Relaxed structures from a DFT study of Sn at the Σ5 (310)[001] symmetric tilt grain boundary in fcc Au

They can include metastable forms and reference structures, such as a clean host or a free molecule. Learned potentials proposed many of the starting structures, and made any amorphous part.

A slab (Au74Sn), relaxed in r2SCAN with the first 13 atoms held:
75
Lattice="4.1245 6.5214 0 -4.1245 6.5214 0 0 0 36.54" pbc="T T F"
Au -1.081 7.122 14.094
Au 3.123 7.103 14.099
Au 1.027 2.547 14.554
Au 1.032 8.751 14.861
Au -1.549 4.609 15.233
Au -0.486 11.129 15.25
Au 1.041 4.746 16.232
Au -3.088 6.739 16.375
Au -0.86 2.296 16.656
Au -1.196 8.816 16.657
Au 1.034 7.236 17.334
Au -1.137 5.313 17.918
Au 3.206 5.315 17.925
Sn -1.058 3.342 6.169
Au -1.049 9.925 6.481
Au -3.088 5.242 6.911
Au 0.992 5.236 6.894
Au 3.071 7.088 7.293
Au -1.045 7.144 7.373
Au 0.955 2.438 7.958
Au 1.07 8.981 7.969
Au -1.026 4.566 8.808
Au -1.057 11.204 8.908
Au -3.074 6.559 9.477
Au 0.993 6.596 9.464
Au -1.037 1.995 10.045
Au -1.049 8.543 10.049
Au 1.026 10.384 10.674
Au 1.021 3.936 10.759
Au -0.973 5.898 11.392
Au 3.006 5.93 11.417
Au -3.102 7.902 11.98
Au 1.013 7.863 12.123
Au -1.069 3.263 12.747
Au -1.01 9.795 12.763
Au -3.097 5.312 13.089
Au 1.014 5.259 13.467
Au 1.033 9.825 18.418
Au 1.035 3.224 18.585
Au -1.047 7.831 19.271
Au 3.113 7.832 19.271
Au -3.087 5.888 19.86
Au 1.032 5.869 19.87
Au -1.047 3.933 20.482
Au -1.011 10.459 20.483
Au 1.036 1.979 21.174
Au 1.03 8.517 21.171
Au -1.026 6.532 21.846
Au 3.092 6.532 21.834
Au 1.021 4.593 22.468
Au 1.045 11.112 22.484
Au -1.027 2.645 23.103
Au -1.033 9.163 23.106
Au -3.087 7.213 23.776
Au 1.028 7.214 23.779
Au 3.096 5.221 24.409
Au -1.03 5.249 24.474
Au 1.015 3.3 25.074
Au 1.051 9.819 25.085
Au 3.094 7.853 25.693
Au -1.03 7.819 25.782
Au -3.087 5.92 26.397
Au 1.025 5.917 26.397
Au -1.032 10.412 26.998
Au -1.03 4.182 27.149
Au 0.966 2.011 27.584
Au 1.097 8.529 27.589
Au 3.092 6.422 28.267
Au 1.263 4.4 29.131
Au 0.799 10.924 29.127
Au -1.029 8.74 29.479
Au -1.032 2.74 29.597
Au -1.03 5.725 29.749
Au -3.264 7.22 30.047
Au 1.204 7.219 30.053

A slab (Au73Sn), relaxed in r2SCAN with the first 13 atoms held:
74
Lattice="4.1245 6.5214 0 -4.1245 6.5214 0 0 0 36.54" pbc="T T F"
Au -1.081 7.122 14.094
Au 3.123 7.103 14.099
Au 1.027 2.547 14.554
Au 1.032 8.751 14.861
Au -1.549 4.609 15.233
Au -0.486 11.129 15.25
Au 1.041 4.746 16.232
Au -3.088 6.739 16.375
Au -0.86 2.296 16.656
Au -1.196 8.816 16.657
Au 1.034 7.236 17.334
Au -1.137 5.313 17.918
Au 3.206 5.315 17.925
Au -1.028 9.878 6.512
Au -3.128 5.259 7.005
Au 1.081 5.263 6.986
Au -1.022 7.159 7.407
Au 3.105 7.129 7.493
Au 0.934 2.52 7.987
Au 1.154 9.045 7.964
Au -1.011 4.517 8.659
Au -1.045 11.136 8.946
Au -3.024 6.595 9.478
Au 0.98 6.626 9.47
Au -1.027 2.018 10.057
Au -1.019 8.56 10.119
Au 1.072 10.426 10.667
Au 1.003 3.963 10.758
Au -0.977 5.902 11.368
Au 3.013 5.933 11.405
Au -3.107 7.909 11.98
Au 1.025 7.865 12.124
Au -1.064 3.27 12.744
Au -1.005 9.807 12.768
Au -3.095 5.322 13.09
Au 1.01 5.263 13.467
Au 1.034 9.822 18.424
Au 1.035 3.226 18.585
Au -1.046 7.831 19.271
Au 3.118 7.833 19.27
Au -3.086 5.885 19.859
Au 1.034 5.868 19.875
Au -1.045 3.934 20.482
Au -1.012 10.455 20.484
Au 1.039 1.978 21.175
Au 1.04 8.507 21.173
Au -1.022 6.531 21.843
Au 3.099 6.53 21.838
Au 1.03 4.58 22.471
Au 1.028 11.098 22.479
Au -1.022 2.64 23.114
Au -1.018 9.151 23.113
Au -3.079 7.205 23.767
Au 1.042 7.195 23.81
Au -1.039 5.244 24.446
Au 3.093 5.233 24.449
Au 1.055 3.312 25.084
Au 1.063 9.82 25.09
Au 3.157 7.883 25.728
Au -1.007 7.84 25.803
Au -3.047 5.927 26.416
Sn 1.029 5.935 26.533
Au -0.968 10.408 27.075
Au -0.996 4.162 27.174
Au 1.035 2.032 27.638
Au 1.181 8.563 27.649
Au 3.189 6.404 28.36
Au 0.909 10.943 29.198
Au 1.401 4.367 29.341
Au -0.92 8.73 29.548
Au -0.92 2.755 29.663
Au -0.916 5.723 29.846
Au -3.156 7.238 30.118
Au 1.313 7.235 30.141

A slab (Au73Sn), relaxed in r2SCAN with the first 13 atoms held:
74
Lattice="4.1245 6.5214 0 -4.1245 6.5214 0 0 0 36.54" pbc="T T F"
Au -1.081 7.122 14.094
Au 3.123 7.103 14.099
Au 1.027 2.547 14.554
Au 1.032 8.751 14.861
Au -1.549 4.609 15.233
Au -0.486 11.129 15.25
Au 1.041 4.746 16.232
Au -3.088 6.739 16.375
Au -0.86 2.296 16.656
Au -1.196 8.816 16.657
Au 1.034 7.236 17.334
Au -1.137 5.313 17.918
Au 3.206 5.315 17.925
Au -1.028 9.874 6.511
Au -3.127 5.26 7.001
Au 1.083 5.261 6.985
Au -1.02 7.159 7.404
Au 3.105 7.13 7.49
Au 0.933 2.52 7.987
Au 1.156 9.048 7.964
Au -1.011 4.519 8.659
Au -1.041 11.138 8.945
Au -3.022 6.594 9.478
Au 0.981 6.625 9.468
Au -1.025 2.018 10.056
Au -1.018 8.561 10.115
Au 1.073 10.425 10.668
Au 1.005 3.964 10.756
Au -0.976 5.903 11.368
Au 3.015 5.932 11.405
Au -3.105 7.91 11.979
Au 1.026 7.864 12.121
Au -1.063 3.269 12.743
Au -1.003 9.806 12.767
Au -3.094 5.322 13.092
Au 1.009 5.263 13.467
Au 1.036 9.822 18.43
Au 1.038 3.229 18.588
Au -1.045 7.833 19.272
Au 3.113 7.836 19.269
Au -3.088 5.9 19.851
Au 1.031 5.872 19.871
Au -1.045 3.938 20.481
Au -1.007 10.465 20.482
Au 1.035 1.981 21.18
Au 1.03 8.524 21.179
Au -1.023 6.54 21.849
Au 3.087 6.539 21.834
Au 1.024 4.595 22.468
Au 1.046 11.125 22.478
Au -1.029 2.651 23.105
Au -1.031 9.169 23.108
Au -3.089 7.215 23.778
Au 1.026 7.216 23.793
Au 3.094 5.226 24.41
Au -1.026 5.254 24.468
Au 1.017 3.316 25.07
Au 1.055 9.819 25.084
Au 3.09 7.851 25.698
Au -1.035 7.822 25.78
Au -3.103 5.93 26.396
Au 1.015 5.926 26.417
Au -1.01 10.415 26.992
Au -1.048 4.176 27.143
Au 0.952 2.024 27.565
Au 1.12 8.497 27.63
Au 3.035 6.422 28.346
Au 1.252 4.396 29.109
Au 0.839 10.988 29.096
Au -0.988 8.768 29.451
Au -1.019 2.823 29.665
Au -0.978 5.83 29.73
Au -3.25 7.282 30.031
Sn 1.272 7.313 30.308
